Relaxed surfaces of Zr4MoZn3 (Im-3m)

Miller indices refer to the conventional cell with roughly a = 6.7 Å. A slab's termination, or an adsorbate's site, needn't be the most stable one. Unless it was free, the lattice is the bulk crystal's, which may come from another functional.

A (100) slab with Zr4 beyond the crystal's formula (Mo3Zn9Zr16), relaxed in r2SCAN:
28
Lattice="6.6622 0 0 0 6.6622 0 0 0 24.9934" pbc="T T F"
Zr 1.673 1.673 7.587
Zr 4.989 1.673 7.587
Zr 1.673 4.989 7.587
Zr 4.989 4.989 7.587
Mo 3.331 3.331 8.971
Zn 3.331 0 9.128
Zn 0 3.331 9.128
Zn 0 0 9.2
Zr 1.66 1.66 10.85
Zr 5.002 1.66 10.85
Zr 1.66 5.002 10.85
Zr 5.002 5.002 10.85
Mo 0 0 12.497
Zn 3.331 0 12.497
Zn 0 3.331 12.497
Zn 3.331 3.331 12.497
Zr 1.66 1.66 14.144
Zr 5.002 1.66 14.144
Zr 1.66 5.002 14.144
Zr 5.002 5.002 14.144
Zn 0 0 15.793
Zn 3.331 0 15.865
Zn 0 3.331 15.865
Mo 3.331 3.331 16.022
Zr 1.673 1.673 17.406
Zr 4.989 1.673 17.406
Zr 1.673 4.989 17.406
Zr 4.989 4.989 17.406

A (100) slab with Zn8Zr4 beyond the crystal's formula (Mo2Zn14Zr12), relaxed in r2SCAN:
28
Lattice="6.6622 0 0 0 6.6622 0 0 0 24.9934" pbc="T T F"
Zn 3.331 3.331 7.437
Zn 3.331 0 7.508
Zn 0 3.331 7.508
Zn 0 0 7.58
Zr 1.705 1.705 9.13
Zr 4.957 1.705 9.13
Zr 1.705 4.957 9.13
Zr 4.957 4.957 9.13
Zn 0 0 10.841
Zn 3.331 0 10.825
Zn 0 3.331 10.825
Mo 3.331 3.331 10.8
Zr 1.666 1.666 12.497
Zr 4.997 1.666 12.497
Zr 1.666 4.997 12.497
Zr 4.997 4.997 12.497
Mo 0 0 14.194
Zn 3.331 0 14.169
Zn 0 3.331 14.169
Zn 3.331 3.331 14.153
Zr 1.626 1.626 15.864
Zr 5.037 1.626 15.864
Zr 1.626 5.037 15.864
Zr 5.037 5.037 15.864
Zn 3.331 3.331 17.413
Zn 3.331 0 17.486
Zn 0 3.331 17.486
Zn 0 0 17.557

A (100) slab with Zn4Zr8 beyond the crystal's formula (Mo6Zn22Zr32), relaxed in r2SCAN:
60
Lattice="6.6622 0 0 0 13.3245 0 0 0 28.3245" pbc="T T F"
Zn 0 9.993 7.516
Zn 3.331 9.993 7.492
Zr 1.693 8.376 9.195
Zr 4.97 8.376 9.195
Zr 1.693 11.611 9.195
Zr 4.97 11.611 9.195
Zr 1.673 1.679 9.251
Zr 4.989 1.679 9.251
Zr 1.673 4.983 9.251
Zr 4.989 4.983 9.251
Mo 3.331 3.331 10.65
Mo 3.331 9.993 10.699
Zn 0 0.002 10.833
Zn 3.331 0.021 10.775
Zn 0 3.331 10.803
Zn 3.331 6.642 10.775
Zn 0 6.66 10.833
Zn 0 9.993 10.847
Zr 1.66 1.663 12.517
Zr 5.002 1.663 12.517
Zr 1.66 5 12.517
Zr 5.002 5 12.517
Zr 1.663 8.312 12.512
Zr 4.999 8.312 12.512
Zr 1.663 11.675 12.512
Zr 4.999 11.675 12.512
Zn 0 9.993 14.146
Zn 3.331 9.993 14.134
Mo 0 0 14.162
Zn 3.331 0 14.162
Zn 0 3.331 14.179
Zn 3.331 3.331 14.19
Mo 0 6.662 14.162
Zn 3.331 6.662 14.162
Zr 1.663 1.65 15.813
Zr 4.999 1.65 15.813
Zr 1.663 5.012 15.813
Zr 4.999 5.012 15.813
Zr 1.66 8.325 15.807
Zr 5.002 8.325 15.807
Zr 1.66 11.662 15.807
Zr 5.002 11.662 15.807
Zn 0 3.331 17.477
Zn 0 6.664 17.491
Zn 3.331 6.683 17.549
Zn 0 9.993 17.521
Zn 0 13.323 17.491
Zn 3.331 13.304 17.549
Mo 3.331 3.331 17.625
Mo 3.331 9.993 17.675
Zr 1.693 1.713 19.129
Zr 4.97 1.713 19.129
Zr 1.693 4.949 19.129
Zr 4.97 4.949 19.129
Zr 1.673 8.341 19.073
Zr 4.989 8.341 19.073
Zr 1.673 11.645 19.073
Zr 4.989 11.645 19.073
Zn 0 3.331 20.809
Zn 3.331 3.331 20.833

A (100) slab with Zn2Zr8 beyond the crystal's formula (Mo6Zn20Zr32), relaxed in r2SCAN:
58
Lattice="6.6622 0 0 0 13.3245 0 0 0 28.3245" pbc="T T F"
Zn 3.331 0 7.525
Zr 1.676 1.599 9.221
Zr 4.987 1.599 9.221
Zr 1.676 11.725 9.221
Zr 4.987 11.725 9.221
Zr 1.671 5.022 9.256
Zr 4.991 5.022 9.256
Zr 1.671 8.302 9.256
Zr 4.991 8.302 9.256
Mo 0 6.662 10.64
Mo 0 0 10.684
Zn 0 3.334 10.752
Zn 3.331 3.322 10.849
Zn 3.331 6.662 10.823
Zn 0 9.991 10.752
Zn 3.331 10.002 10.849
Zn 3.331 0 10.861
Zr 1.667 1.676 12.515
Zr 4.995 1.676 12.515
Zr 1.67 4.985 12.512
Zr 4.993 4.985 12.512
Zr 1.67 8.339 12.512
Zr 4.993 8.339 12.512
Zr 1.667 11.648 12.515
Zr 4.995 11.648 12.515
Zn 0 0 14.164
Zn 3.331 0 14.158
Zn 0 3.331 14.162
Mo 3.331 3.331 14.162
Zn 0 6.662 14.161
Zn 3.331 6.662 14.166
Zn 0 9.993 14.162
Mo 3.331 9.993 14.162
Zr 1.67 1.677 15.812
Zr 4.993 1.677 15.812
Zr 1.667 4.986 15.81
Zr 4.995 4.986 15.81
Zr 1.667 8.338 15.81
Zr 4.995 8.338 15.81
Zr 1.67 11.647 15.812
Zr 4.993 11.647 15.812
Zn 3.331 0 17.501
Zn 3.331 3.34 17.476
Zn 3.331 6.662 17.463
Zn 3.331 9.984 17.476
Zn 0 3.328 17.572
Mo 0 6.662 17.641
Zn 0 9.996 17.572
Mo 0 0 17.685
Zr 1.671 1.64 19.068
Zr 4.991 1.64 19.068
Zr 1.676 5.063 19.103
Zr 4.987 5.063 19.103
Zr 1.676 8.261 19.103
Zr 4.987 8.261 19.103
Zr 1.671 11.684 19.068
Zr 4.991 11.684 19.068
Zn 3.331 6.662 20.8

A (100) slab with Zn6Zr8 beyond the crystal's formula (Mo6Zn24Zr32), relaxed in r2SCAN:
62
Lattice="6.6622 0 0 0 13.3245 0 0 0 28.3245" pbc="T T F"
Zn 0 10.16 7.533
Zn 0 13.171 7.492
Zn 3.331 13.319 7.509
Zr 1.63 1.611 9.186
Zr 5.033 1.611 9.186
Zr 1.642 4.982 9.246
Zr 5.021 4.982 9.246
Zr 1.593 8.34 9.195
Zr 5.069 8.34 9.195
Zr 1.636 11.717 9.214
Zr 5.026 11.717 9.214
Mo 0 6.65 10.636
Mo 0 0.013 10.73
Zn 3.331 6.692 10.726
Zn 0 3.328 10.789
Zn 3.331 3.314 10.827
Zn 0 9.986 10.846
Zn 3.331 9.968 10.833
Zn 3.331 0.023 10.87
Zr 1.665 1.688 12.525
Zr 4.997 1.688 12.525
Zr 1.676 4.994 12.5
Zr 4.986 4.994 12.5
Zr 1.675 8.317 12.512
Zr 4.987 8.317 12.512
Zr 1.676 11.645 12.521
Zr 4.986 11.645 12.521
Zn 0 0.006 14.143
Zn 3.331 0.012 14.147
Zn 0 3.331 14.162
Mo 3.331 3.331 14.162
Zn 0 6.656 14.181
Zn 3.331 6.65 14.178
Zn 0 9.993 14.162
Mo 3.331 9.993 14.162
Zr 1.676 1.668 15.824
Zr 4.986 1.668 15.824
Zr 1.665 4.974 15.799
Zr 4.997 4.974 15.799
Zr 1.676 8.342 15.803
Zr 4.986 8.342 15.803
Zr 1.675 11.669 15.812
Zr 4.987 11.669 15.812
Zn 0 3.335 17.536
Zn 3.331 3.348 17.497
Zn 3.331 6.639 17.455
Zn 0 10.001 17.479
Zn 3.331 10.019 17.491
Mo 0 6.649 17.595
Zn 3.331 13.295 17.598
Mo 0 0.012 17.689
Zr 1.642 1.68 19.079
Zr 5.021 1.68 19.079
Zr 1.63 5.051 19.138
Zr 5.033 5.051 19.138
Zr 1.636 8.269 19.11
Zr 5.026 8.269 19.11
Zr 1.593 11.646 19.13
Zr 5.069 11.646 19.13
Zn 3.331 6.668 20.815
Zn 0 6.816 20.832
Zn 0 9.827 20.791

A (100) slab with Zn6Zr6 beyond the crystal's formula (Mo2Zn12Zr14), relaxed in r2SCAN:
28
Lattice="6.6622 0 0 0 6.6622 0 0 0 24.9934" pbc="T T F"
Zr 0 0 7.189
Zn 3.331 0 7.504
Zn 0 3.331 7.504
Zn 3.331 3.331 7.531
Zr 1.649 1.649 9.148
Zr 5.013 1.649 9.148
Zr 1.649 5.013 9.148
Zr 5.013 5.013 9.148
Zn 3.331 0 10.838
Zn 0 3.331 10.838
Mo 3.331 3.331 10.822
Zn 0 0 10.854
Zr 1.666 1.666 12.497
Zr 4.997 1.666 12.497
Zr 1.666 4.997 12.497
Zr 4.997 4.997 12.497
Zn 3.331 3.331 14.139
Mo 0 0 14.172
Zn 3.331 0 14.155
Zn 0 3.331 14.155
Zr 1.682 1.682 15.846
Zr 4.98 1.682 15.846
Zr 1.682 4.98 15.846
Zr 4.98 4.98 15.846
Zn 0 0 17.462
Zn 3.331 0 17.489
Zn 0 3.331 17.489
Zr 3.331 3.331 17.805

A (100) slab with Zr6 beyond the crystal's formula (Mo6Zn18Zr30), relaxed in r2SCAN:
54
Lattice="9.4218 0 0 0 9.4218 0 0 0 24.9934" pbc="T T F"
Zr 6.964 4.711 7.542
Zr 4.674 2.308 7.603
Zr 9.32 2.385 7.637
Zr 9.32 7.036 7.637
Zr 4.674 7.114 7.603
Zr 7.006 0 7.666
Zr 2.302 4.711 7.739
Zn 2.317 2.13 8.98
Mo 9.282 4.711 8.976
Zn 2.317 7.292 8.98
Mo 4.81 0 9.092
Zn 0.114 0 9.157
Zn 7.012 2.396 9.206
Zn 4.721 4.711 9.229
Zn 7.012 7.026 9.206
Zr 7.143 0 10.847
Zr 4.649 2.326 10.824
Zr 0.048 2.368 10.824
Zr 2.385 4.711 10.85
Zr 0.048 7.054 10.824
Zr 4.649 7.096 10.824
Zr 2.335 0 10.86
Zr 7.044 4.711 10.891
Zn 7.066 2.349 12.441
Zn 7.066 7.072 12.441
Mo 0 0 12.497
Zn 4.711 0 12.497
Zn 0 4.711 12.497
Mo 4.711 4.711 12.497
Zn 2.356 2.349 12.553
Zn 2.356 7.072 12.553
Zr 2.279 0 14.146
Zr 7.087 0 14.133
Zr 2.378 4.711 14.102
Zr 7.037 4.711 14.144
Zr 4.773 2.326 14.169
Zr 9.374 2.368 14.17
Zr 4.773 7.096 14.169
Zr 9.374 7.054 14.17
Zn 9.308 0 15.837
Zn 2.41 2.396 15.787
Zn 4.701 4.711 15.765
Zn 2.41 7.026 15.787
Mo 4.612 0 15.901
Zn 7.105 2.13 16.013
Mo 0.14 4.711 16.018
Zn 7.105 7.292 16.013
Zr 2.416 0 17.327
Zr 7.119 4.711 17.254
Zr 4.747 2.308 17.39
Zr 0.102 2.385 17.356
Zr 0.102 7.036 17.356
Zr 4.747 7.114 17.39
Zr 2.458 4.711 17.452

A (100) slab with Zn6Zr10 beyond the crystal's formula (Mo6Zn24Zr34), relaxed in r2SCAN:
64
Lattice="6.6622 0 0 0 13.3245 0 0 0 31.6556" pbc="T T F"
Zr 3.326 10.101 8.852
Zn 6.662 10.113 9.195
Zn 0.002 13.1 9.226
Zn 3.325 13.111 9.247
Zr 1.695 8.359 10.812
Zr 4.967 8.359 10.812
Zr 1.632 1.615 10.872
Zr 5.027 1.615 10.868
Zr 1.654 5.046 10.911
Zr 5.007 5.044 10.913
Zr 1.666 11.611 10.888
Zr 4.99 11.612 10.883
Mo 6.659 0.072 12.428
Zn 0.001 3.363 12.418
Mo 0 6.613 12.36
Zn 3.332 0.022 12.532
Zn 3.33 3.345 12.469
Zn 3.33 6.678 12.46
Zn 6.659 9.904 12.52
Zn 3.333 9.94 12.571
Zr 1.665 1.695 14.17
Zr 5 1.696 14.167
Zr 1.668 4.991 14.169
Zr 4.993 4.992 14.17
Zr 1.667 8.298 14.194
Zr 4.993 8.296 14.197
Zr 1.669 11.65 14.175
Zr 4.996 11.65 14.175
Zn 3.334 0.043 15.8
Zn 6.661 0.031 15.789
Zn 0 3.331 15.828
Mo 3.331 3.331 15.828
Zn 0 9.993 15.828
Mo 3.331 9.993 15.828
Zn 0.001 6.631 15.867
Zn 3.328 6.619 15.856
Zr 1.67 1.671 17.486
Zr 4.994 1.671 17.487
Zr 1.662 4.967 17.489
Zr 4.997 4.967 17.486
Zr 1.667 8.337 17.481
Zr 4.994 8.337 17.48
Zr 1.669 11.691 17.459
Zr 4.995 11.689 17.461
Zn 3.33 6.64 19.123
Zn 3.329 10.046 19.085
Zn 0.004 10.083 19.136
Zn -0.001 3.299 19.238
Zn 3.332 3.317 19.186
Mo 0.003 6.591 19.228
Zn 3.332 13.309 19.196
Mo 0 0.05 19.295
Zr 1.655 1.618 20.743
Zr 5.008 1.616 20.745
Zr 1.636 5.047 20.787
Zr 5.03 5.047 20.784
Zr 1.672 8.374 20.772
Zr 4.996 8.376 20.768
Zr 1.695 11.628 20.844
Zr 4.967 11.627 20.844
Zn 3.338 6.876 22.408
Zn 6.66 6.887 22.43
Zn 0.001 9.873 22.461
Zr 3.336 9.885 22.803

A (100) slab with Zn8Zr8 beyond the crystal's formula (Mo6Zn26Zr32), relaxed in r2SCAN:
64
Lattice="9.4218 0 0 0 9.4218 0 0 0 28.3245" pbc="T T F"
Zn 4.458 0 7.45
Zn 0.253 4.711 7.45
Zn 2.355 2.355 7.529
Zn 2.355 7.066 7.529
Zr 2.374 0 9.201
Zr 6.995 0 9.193
Zr 4.707 2.29 9.191
Zr 0.004 2.42 9.191
Zr 2.337 4.711 9.201
Zr 7.137 4.711 9.193
Zr 0.004 7.001 9.191
Zr 4.707 7.131 9.191
Mo 4.694 0 10.703
Mo 0.017 4.711 10.703
Zn 9.391 0 10.82
Zn 2.355 2.355 10.846
Zn 7.066 2.355 10.766
Zn 4.742 4.711 10.82
Zn 2.355 7.066 10.846
Zn 7.066 7.066 10.766
Zr 2.332 0 12.531
Zr 7.064 0 12.496
Zr 9.413 2.347 12.512
Zr 4.72 2.364 12.512
Zr 2.378 4.711 12.531
Zr 7.069 4.711 12.496
Zr 4.72 7.058 12.512
Zr 9.413 7.075 12.512
Mo 0 0 14.162
Zn 4.711 0 14.162
Zn 2.355 2.355 14.165
Zn 7.066 2.355 14.16
Zn 0 4.711 14.162
Mo 4.711 4.711 14.162
Zn 2.355 7.066 14.165
Zn 7.066 7.066 14.16
Zr 2.358 0 15.828
Zr 7.089 0 15.793
Zr 0.009 2.347 15.813
Zr 4.702 2.364 15.813
Zr 2.353 4.711 15.828
Zr 7.043 4.711 15.793
Zr 0.009 7.075 15.813
Zr 4.702 7.058 15.813
Zn 0.031 0 17.505
Zn 7.066 2.355 17.479
Zn 4.68 4.711 17.505
Zn 7.066 7.066 17.479
Mo 4.728 0 17.621
Zn 2.355 2.355 17.558
Mo 9.404 4.711 17.621
Zn 2.355 7.066 17.558
Zr 2.426 0 19.132
Zr 7.048 0 19.124
Zr 4.715 2.29 19.133
Zr 9.418 2.42 19.133
Zr 2.284 4.711 19.132
Zr 7.085 4.711 19.124
Zr 9.418 7.001 19.133
Zr 4.715 7.131 19.133
Zn 7.066 2.355 20.795
Zn 7.066 7.066 20.795
Zn 4.964 0 20.875
Zn 9.169 4.711 20.875

A (100) slab with Zn6Zr4 beyond the crystal's formula (Mo2Zn12Zr12), relaxed in r2SCAN:
26
Lattice="6.6622 0 0 0 6.6622 0 0 0 24.9934" pbc="T T F"
Zn 3.331 3.331 7.427
Zn 3.331 0 7.51
Zn 0 3.331 7.51
Zr 1.718 1.718 9.162
Zr 4.945 1.718 9.162
Zr 1.718 4.945 9.162
Zr 4.945 4.945 9.162
Zn 0 0 10.813
Zn 3.331 0 10.832
Zn 0 3.331 10.832
Mo 3.331 3.331 10.755
Zr 1.666 1.666 12.497
Zr 4.997 1.666 12.497
Zr 1.666 4.997 12.497
Zr 4.997 4.997 12.497
Mo 0 0 14.239
Zn 3.331 0 14.162
Zn 0 3.331 14.162
Zn 3.331 3.331 14.181
Zr 1.613 1.613 15.831
Zr 5.049 1.613 15.831
Zr 1.613 5.049 15.831
Zr 5.049 5.049 15.831
Zn 3.331 0 17.484
Zn 0 3.331 17.484
Zn 0 0 17.567

A (100) slab with Zn10Zr8 beyond the crystal's formula (Mo4Zn22Zr24), relaxed in r2SCAN:
50
Lattice="9.4218 0 0 0 9.4218 0 0 0 24.9934" pbc="T T F"
Zn 0.142 4.843 7.441
Zn 4.569 9.289 7.441
Zn 2.355 2.355 7.522
Zn 2.355 7.066 7.513
Zn 7.066 7.066 7.516
Zr 2.404 0 9.175
Zr 4.715 2.282 9.186
Zr 9.418 2.429 9.186
Zr 2.307 4.711 9.175
Zr 7.141 4.712 9.188
Zr -0.001 7.014 9.175
Zr 4.712 7.118 9.175
Zr 6.992 9.42 9.188
Mo 0.013 4.722 10.749
Mo 4.698 9.411 10.749
Zn 9.412 0.012 10.807
Zn 2.355 2.355 10.834
Zn 7.066 2.355 10.776
Zn 4.721 4.699 10.807
Zn 2.355 7.066 10.84
Zn 7.066 7.066 10.841
Zr 2.355 0 12.497
Zr 7.066 0 12.497
Zr 4.718 2.343 12.486
Zr 9.415 2.368 12.486
Zr 2.355 4.711 12.497
Zr 7.066 4.711 12.497
Zr 4.718 7.053 12.507
Zr 9.415 7.079 12.507
Mo 0.013 0.011 14.245
Zn 2.355 2.355 14.153
Zn 7.066 2.355 14.153
Mo 4.698 4.7 14.245
Zn 9.412 4.723 14.186
Zn 2.355 7.066 14.159
Zn 7.066 7.066 14.217
Zn 4.721 9.41 14.186
Zr 2.307 0 15.818
Zr 7.141 0.002 15.805
Zr -0.001 2.304 15.818
Zr 4.712 2.407 15.818
Zr 2.404 4.711 15.818
Zr 6.992 4.709 15.805
Zr 4.715 6.993 15.807
Zr 9.418 7.139 15.807
Zn 2.355 2.355 17.48
Zn 7.066 2.355 17.478
Zn 2.355 7.066 17.471
Zn 0.142 0.133 17.552
Zn 4.569 4.578 17.552

A (100) slab with Zn8 beyond the crystal's formula (Mo6Zn26Zr24), relaxed in r2SCAN:
56
Lattice="6.6622 0 0 0 13.3245 0 0 0 24.9934" pbc="T T F"
Zn 0 3.195 7.51
Zn 3.331 3.255 7.458
Zn 3.331 6.695 7.469
Zn 0 10.115 7.499
Zn 3.331 10.06 7.463
Zn 3.331 13.312 7.517
Zn 0 13.322 7.612
Mo 0 6.688 7.785
Zr 1.657 5.008 9.072
Zr 5.005 5.008 9.072
Zr 1.653 8.343 9.098
Zr 5.01 8.343 9.098
Zr 1.717 1.682 9.157
Zr 4.945 1.682 9.157
Zr 1.708 11.629 9.166
Zr 4.954 11.629 9.166
Zn 0 6.676 10.727
Zn 0 3.325 10.804
Mo 3.331 3.303 10.82
Zn 3.331 6.68 10.783
Zn 0 10.008 10.848
Mo 3.331 10.031 10.839
Zn 0 13.303 10.895
Zn 3.331 13.297 10.875
Zr 1.656 5.01 12.442
Zr 5.006 5.01 12.442
Zr 1.666 1.666 12.497
Zr 4.997 1.666 12.497
Zr 1.666 8.328 12.497
Zr 4.997 8.328 12.497
Zr 1.675 11.646 12.551
Zr 4.987 11.646 12.551
Zn 0 3.359 14.118
Zn 3.331 3.353 14.098
Zn 3.331 6.647 14.145
Mo 0 0.028 14.173
Zn 3.331 0.006 14.189
Mo 0 6.624 14.154
Zn 0 9.976 14.211
Zn 3.331 9.98 14.266
Zr 1.614 1.649 15.837
Zr 5.048 1.649 15.837
Zr 1.623 5.027 15.827
Zr 5.039 5.027 15.827
Zr 1.679 8.312 15.896
Zr 4.984 8.312 15.896
Zr 1.674 11.648 15.922
Zr 4.989 11.648 15.922
Mo 3.331 9.967 17.208
Zn 3.331 3.334 17.381
Zn 0 0.076 17.536
Zn 3.331 0.136 17.484
Zn 0 3.343 17.476
Zn 3.331 6.541 17.495
Zn 0 6.595 17.53
Zn 0 9.96 17.525

A (100) slab with Zn6Zr14 beyond the crystal's formula (Mo4Zn18Zr30), relaxed in r2SCAN:
52
Lattice="6.6622 0 0 0 13.3245 0 0 0 24.9934" pbc="T T F"
Zr 1.67 5.041 7.609
Zr 4.994 5.038 7.623
Zr 5.055 8.049 7.578
Zr 1.624 1.767 7.727
Zr 5.011 1.8 7.707
Zr 1.689 8.166 7.658
Zr 3.664 10.302 8.634
Zn 6.63 10.112 8.883
Zn 6.571 13.119 9.013
Zn 3.363 13.289 9.035
Mo 3.325 3.399 9.065
Zn 0.001 3.448 9.252
Zn 3.327 6.568 9.287
Zn 0.04 6.6 9.381
Zr 1.643 11.675 10.735
Zr 1.616 1.586 10.805
Zr 5.024 1.615 10.838
Zr 1.672 8.388 10.82
Zr 5.021 8.392 10.793
Zr 4.994 11.669 10.827
Zr 5.004 4.993 10.948
Zr 1.687 4.952 10.961
Mo 0 0 12.497
Zn 3.331 0 12.497
Zn 3.343 3.233 12.511
Zn 6.647 3.259 12.507
Mo 0 6.662 12.497
Zn 3.331 6.662 12.497
Zn 0.016 10.066 12.487
Zn 3.32 10.092 12.483
Zr 1.658 8.332 14.045
Zr 4.975 8.372 14.033
Zr 1.668 1.656 14.166
Zr 1.642 4.933 14.201
Zr 4.99 4.936 14.173
Zr 1.638 11.709 14.155
Zr 5.046 11.738 14.188
Zr 5.02 1.649 14.259
Zn 6.622 6.725 15.612
Zn 3.335 6.756 15.706
Zn 6.661 9.877 15.741
Mo 3.337 9.926 15.929
Zn 3.299 0.035 15.959
Zn 0.091 0.205 15.98
Zn 0.032 3.213 16.11
Zr 2.998 3.023 16.36
Zr 4.973 5.159 17.335
Zr 1.651 11.525 17.286
Zr 5.038 11.558 17.267
Zr 1.607 5.276 17.415
Zr 1.668 8.287 17.371
Zr 4.992 8.284 17.384
